Relaxed structures: Pmn21 AgCu2PS4(010) on Pnma Ca2Si(001)

3 cells of AgCu2PS4(010) on 4 of Ca2Si(001), with [100] along [100]; the film is strained by +4.3% and +0.1% in the plane and −1.6% along its normal. The learned potential PET-MAD placed the film on the substrate, for up to three pairs of terminations. DFT then relaxed up to 6 Å on each side of the interface, with the rest of the substrate held and the rest of the film rigid, and the same atoms of each slab alone.

The interface (18 Ag, 80 Ca, 36 Cu, 18 P, 72 S and 40 Si atoms), relaxed in r2SCAN+rVV10:
264
Lattice="0 7.5898 0 -19.2359 0 0 0 0 53.76" pbc="T T F"
Ca -15.63 3.542 7.404
Ca -10.821 3.542 7.404
Ca -6.012 3.542 7.404
Ca -1.203 3.542 7.404
Si -18.036 1.941 8.034
Si -13.227 1.941 8.034
Si -8.418 1.941 8.034
Si -3.609 1.941 8.034
Ca -18.042 6.577 8.049
Ca -13.233 6.577 8.049
Ca -8.424 6.577 8.049
Ca -3.615 6.577 8.049
Ca -15.631 1.074 9.523
Ca -10.822 1.074 9.523
Ca -6.013 1.074 9.523
Ca -1.204 1.074 9.523
Si -15.637 5.679 9.678
Si -10.828 5.679 9.678
Si -6.019 5.679 9.678
Si -1.21 5.679 9.678
Ca -18.035 3.678 10.427
Ca -13.226 3.678 10.427
Ca -8.417 3.678 10.427
Ca -3.608 3.678 10.427
Ca -18.03 7.482 11.696
Ca -13.221 7.482 11.696
Ca -8.412 7.482 11.696
Ca -3.603 7.482 11.696
Si -15.629 1.921 12.368
Si -10.82 1.921 12.368
Si -6.011 1.921 12.368
Si -1.202 1.921 12.368
Ca -15.629 4.967 12.629
Ca -10.82 4.967 12.629
Ca -6.011 4.967 12.629
Ca -1.202 4.967 12.629
Ca -18.034 2.623 13.981
Ca -13.225 2.623 13.981
Ca -8.416 2.623 13.981
Ca -3.607 2.623 13.981
Si -18.034 5.669 14.241
Si -13.225 5.669 14.241
Si -8.416 5.669 14.241
Si -3.607 5.669 14.241
Ca -15.629 0.145 14.912
Ca -10.82 0.145 14.912
Ca -6.011 0.145 14.912
Ca -1.202 0.145 14.912
Ca -15.629 3.94 16.197
Ca -10.82 3.94 16.197
Ca -6.011 3.94 16.197
Ca -1.202 3.94 16.197
Si -18.034 1.874 16.867
Si -13.225 1.874 16.867
Si -8.416 1.874 16.867
Si -3.607 1.874 16.867
Ca -18.034 6.418 17.128
Ca -13.225 6.418 17.128
Ca -8.416 6.418 17.128
Ca -3.607 6.418 17.128
Ca -15.629 1.172 18.48
Ca -10.82 1.172 18.48
Ca -6.011 1.172 18.48
Ca -1.202 1.172 18.48
Si -15.629 5.716 18.74
Si -10.82 5.716 18.74
Si -6.011 5.716 18.74
Si -1.202 5.716 18.74
Ca -18.034 3.65 19.411
Ca -13.225 3.65 19.411
Ca -8.416 3.65 19.411
Ca -3.607 3.65 19.411
Ca -18.034 7.444 20.696
Ca -13.225 7.444 20.696
Ca -8.416 7.444 20.696
Ca -3.607 7.444 20.696
Si -15.629 1.921 21.366
Si -10.82 1.921 21.366
Si -6.011 1.921 21.366
Si -1.202 1.921 21.366
Ca -15.629 4.967 21.627
Ca -10.82 4.967 21.627
Ca -6.011 4.967 21.627
Ca -1.202 4.967 21.627
Ca -18.034 2.623 22.979
Ca -13.225 2.623 22.979
Ca -8.416 2.623 22.979
Ca -3.607 2.623 22.979
Si -18.034 5.669 23.239
Si -13.225 5.669 23.239
Si -8.416 5.669 23.239
Si -3.607 5.669 23.239
Ca -10.829 0.129 23.943
Ca -1.227 0.152 23.935
Ca -15.562 0.084 24.012
Ca -6.05 0.128 24.005
Ca -15.619 3.647 25.117
Ca -10.857 3.725 25.171
Ca -5.997 3.788 25.175
Ca -1.163 3.857 25.259
Si -13.22 1.729 25.775
Si -8.401 1.738 25.765
Si -18.078 1.935 25.909
Si -3.64 1.893 25.934
Ca -13.193 6.351 26.11
Ca -8.502 6.401 26.084
Ca -18.044 6.624 26.098
Ca -3.586 6.432 26.162
Si -15.737 5.479 27.247
Si -6.144 5.529 27.468
Si -10.894 5.409 27.563
Ca -10.662 0.888 27.813
Ca -6.034 0.926 27.841
Ca -1.323 1.114 27.77
Si -0.846 5.65 27.781
Ca -8.394 3.651 28.011
Ca -15.199 0.825 28.065
Ca -13.215 3.601 28.259
Ca -17.805 3.626 28.432
Ca -4.001 3.882 28.667
S -2.704 6.326 28.734
S -14.581 5.945 29.041
Cu -12.325 6.435 29.21
Cu -18.689 6.733 29.347
Cu -6.899 6.194 29.543
S -12.634 1.2 29.67
S -8.42 0.433 29.772
Ag -9.752 5.807 29.79
S -1.869 2.83 29.965
S -15.523 3.035 30.018
S -4.999 1.695 30.451
S -18.125 1.166 30.562
Cu -6.28 3.475 30.75
S -8.496 3.604 30.673
P -15.961 1.149 30.919
P -2.911 1.274 31.027
Cu -13.339 2.979 31.044
Cu -19.129 3.136 30.982
P -9.408 1.754 31.219
S -12.092 4.914 31.174
S -18.38 5.245 31.168
S -5.521 5.549 31.257
Ag -15.839 5.734 31.257
Ag -2.981 6.226 31.253
Ag -11.911 0.98 32.097
S -15.313 1.519 32.865
Ag -6.073 1.595 32.853
S -2.513 1.684 33.04
Ag -19.211 1.422 33.054
S -8.565 1.478 33.102
P -12.528 5.174 33.174
P -18.937 5.331 33.21
P -6.153 5.432 33.285
S -1.807 5.391 33.301
S -14.637 5.273 33.437
S -8.181 5.344 33.441
Cu -15.834 3.401 34.042
S -11.716 6.946 33.997
Cu -15.73 7.211 34.018
Cu -9.421 7.167 34.039
Cu -9.393 3.412 34.073
S -11.726 3.515 34.112
S -18.174 3.605 34.105
Cu -3.012 3.645 34.112
S -5.285 3.73 34.135
S -18.084 6.987 34.123
Cu -2.961 7.254 34.061
S -5.279 7.107 34.161
S -14.889 3.206 36.167
S -8.477 3.206 36.167
S -2.065 3.206 36.167
S -14.887 7.445 36.166
S -8.476 7.445 36.166
S -2.063 7.445 36.166
Cu -18.981 3.422 36.253
Cu -12.569 3.422 36.253
Cu -6.157 3.422 36.253
Cu -18.971 7.231 36.26
Cu -12.559 7.231 36.26
Cu -6.147 7.231 36.26
S -17.827 1.532 36.859
S -11.415 1.532 36.859
S -5.003 1.532 36.859
P -15.741 1.53 37.066
P -9.329 1.53 37.066
P -2.917 1.53 37.066
Ag -15.851 5.324 37.312
Ag -9.439 5.324 37.312
Ag -3.027 5.324 37.312
S -18.404 5.324 37.372
S -11.992 5.324 37.372
S -5.58 5.324 37.372
Ag -19.061 1.527 39.125
S -15.198 1.53 39.069
Ag -12.649 1.527 39.125
S -8.786 1.53 39.069
Ag -6.237 1.527 39.125
S -2.374 1.53 39.069
P -18.943 5.321 39.376
P -12.531 5.321 39.376
P -6.119 5.321 39.376
S -14.618 5.325 39.58
S -8.206 5.325 39.58
S -1.794 5.325 39.58
Cu -15.767 3.438 40.179
Cu -9.354 3.438 40.179
Cu -2.942 3.438 40.179
Cu -15.768 7.213 40.183
Cu -9.356 7.213 40.183
Cu -2.944 7.213 40.183
S -18.092 3.645 40.272
S -11.68 3.645 40.272
S -5.268 3.645 40.272
S -18.092 6.997 40.275
S -11.68 6.997 40.275
S -5.268 6.997 40.275
S -14.877 3.223 42.301
S -8.465 3.223 42.301
S -2.053 3.223 42.301
S -14.876 7.426 42.3
S -8.464 7.426 42.3
S -2.052 7.426 42.3
Cu -18.98 3.421 42.407
Cu -12.568 3.421 42.407
Cu -6.156 3.421 42.407
Cu -18.976 7.229 42.41
Cu -12.564 7.229 42.41
Cu -6.152 7.229 42.41
S -17.773 1.53 42.92
S -11.361 1.53 42.92
S -4.949 1.53 42.92
P -15.709 1.528 43.183
P -9.297 1.528 43.183
P -2.885 1.528 43.183
S -18.419 5.325 43.507
Ag -15.832 5.322 43.539
S -12.007 5.325 43.507
Ag -9.42 5.322 43.539
S -5.595 5.325 43.507
Ag -3.008 5.322 43.539
Ag -19.017 1.518 45.182
S -15.157 1.526 45.191
Ag -12.605 1.518 45.182
S -8.745 1.526 45.191
Ag -6.193 1.518 45.182
S -2.333 1.526 45.191
P -18.89 5.319 45.563
P -12.478 5.319 45.563
P -6.066 5.319 45.563
Cu -15.957 3.578 45.725
Cu -9.545 3.578 45.725
Cu -3.134 3.578 45.725
Cu -15.955 7.058 45.73
Cu -9.543 7.058 45.73
Cu -3.131 7.058 45.73
S -14.573 5.317 45.982
S -8.161 5.317 45.982
S -1.749 5.317 45.982
S -18.086 3.63 46.41
S -11.674 3.63 46.41
S -5.262 3.63 46.41
S -18.085 7.004 46.414
S -11.673 7.004 46.414
S -5.261 7.004 46.414

The strained slab of Pmn21 AgCu2PS4(010) alone (18 Ag, 36 Cu, 18 P and 72 S atoms), relaxed in r2SCAN+rVV10:
144
Lattice="0 7.5898 0 -19.2359 0 0 0 0 30.24" pbc="T T F"
S -14.833 3.199 6.934
S -8.421 3.2 6.935
S -2.009 3.199 6.936
S -14.834 7.41 6.938
S -8.423 7.411 6.939
S -2.01 7.411 6.939
S -17.735 1.512 7.387
S -11.323 1.512 7.388
S -4.911 1.513 7.387
Cu -19.109 3.245 7.603
Cu -12.697 3.246 7.602
Cu -6.285 3.245 7.603
Cu -19.109 7.369 7.604
Cu -12.698 7.369 7.603
Cu -6.286 7.37 7.604
P -15.624 1.511 7.798
P -9.213 1.512 7.799
P -2.801 1.511 7.799
S -18.307 5.308 8.136
Ag -15.762 5.301 8.11
S -11.895 5.308 8.136
Ag -9.35 5.301 8.111
S -5.484 5.308 8.136
Ag -2.939 5.302 8.111
Ag -18.996 1.514 9.805
S -15.171 1.516 9.848
Ag -12.584 1.514 9.804
S -8.759 1.516 9.849
Ag -6.172 1.514 9.805
S -2.347 1.516 9.848
P -18.88 5.31 10.14
P -12.468 5.31 10.139
P -6.056 5.31 10.139
S -14.532 5.311 10.389
S -8.12 5.311 10.389
S -1.708 5.311 10.389
Cu -15.75 3.427 10.943
Cu -9.338 3.428 10.943
Cu -2.926 3.427 10.943
Cu -15.75 7.195 10.943
Cu -9.339 7.196 10.943
Cu -2.927 7.195 10.943
S -18.058 3.612 11.031
S -11.647 3.612 11.03
S -5.235 3.612 11.031
S -18.058 7.007 11.032
S -11.647 7.007 11.031
S -5.235 7.007 11.031
S -14.847 3.192 13.07
S -8.435 3.192 13.07
S -2.023 3.192 13.07
S -14.846 7.431 13.07
S -8.434 7.431 13.07
S -2.022 7.431 13.07
Cu -18.94 3.408 13.156
Cu -12.528 3.408 13.156
Cu -6.116 3.408 13.156
Cu -18.93 7.217 13.163
Cu -12.518 7.217 13.163
Cu -6.106 7.217 13.163
S -17.786 1.518 13.762
S -11.374 1.518 13.762
S -4.962 1.518 13.762
P -15.7 1.516 13.969
P -9.288 1.516 13.969
P -2.876 1.516 13.969
Ag -15.81 5.31 14.215
Ag -9.398 5.31 14.215
Ag -2.986 5.31 14.215
S -18.363 5.311 14.275
S -11.951 5.311 14.275
S -5.539 5.311 14.275
Ag -19.019 1.513 16.028
S -15.157 1.516 15.973
Ag -12.607 1.513 16.028
S -8.745 1.516 15.973
Ag -6.195 1.513 16.028
S -2.333 1.516 15.973
P -18.902 5.307 16.279
P -12.49 5.307 16.279
P -6.078 5.307 16.279
S -14.576 5.311 16.483
S -8.164 5.311 16.483
S -1.752 5.311 16.483
Cu -15.725 3.425 17.082
Cu -9.313 3.425 17.082
Cu -2.901 3.425 17.082
Cu -15.727 7.199 17.086
Cu -9.315 7.199 17.086
Cu -2.903 7.199 17.086
S -18.05 3.631 17.175
S -11.638 3.631 17.175
S -5.226 3.631 17.175
S -18.05 6.983 17.178
S -11.638 6.983 17.178
S -5.226 6.983 17.178
S -14.835 3.209 19.204
S -8.424 3.209 19.204
S -2.011 3.209 19.204
S -14.835 7.412 19.203
S -8.422 7.412 19.203
S -2.01 7.412 19.203
Cu -18.939 3.406 19.31
Cu -12.527 3.406 19.31
Cu -6.115 3.406 19.31
Cu -18.935 7.215 19.313
Cu -12.523 7.215 19.313
Cu -6.111 7.215 19.313
S -17.732 1.516 19.823
S -11.32 1.516 19.823
S -4.908 1.516 19.823
P -15.668 1.514 20.086
P -9.256 1.514 20.086
P -2.844 1.514 20.086
S -18.378 5.311 20.41
Ag -15.791 5.309 20.442
S -11.966 5.311 20.41
Ag -9.379 5.309 20.442
S -5.554 5.311 20.41
Ag -2.967 5.309 20.442
Ag -18.976 1.504 22.085
S -15.116 1.512 22.095
Ag -12.564 1.504 22.085
S -8.704 1.512 22.095
Ag -6.152 1.504 22.085
S -2.292 1.512 22.095
P -18.849 5.305 22.466
P -12.437 5.305 22.466
P -6.025 5.305 22.466
Cu -15.916 3.564 22.628
Cu -9.504 3.564 22.628
Cu -3.092 3.564 22.628
Cu -15.914 7.044 22.633
Cu -9.502 7.044 22.633
Cu -3.09 7.044 22.633
S -14.532 5.303 22.885
S -8.12 5.303 22.885
S -1.708 5.303 22.885
S -18.045 3.616 23.313
S -11.633 3.616 23.313
S -5.221 3.616 23.313
S -18.044 6.99 23.317
S -11.632 6.99 23.317
S -5.22 6.99 23.317
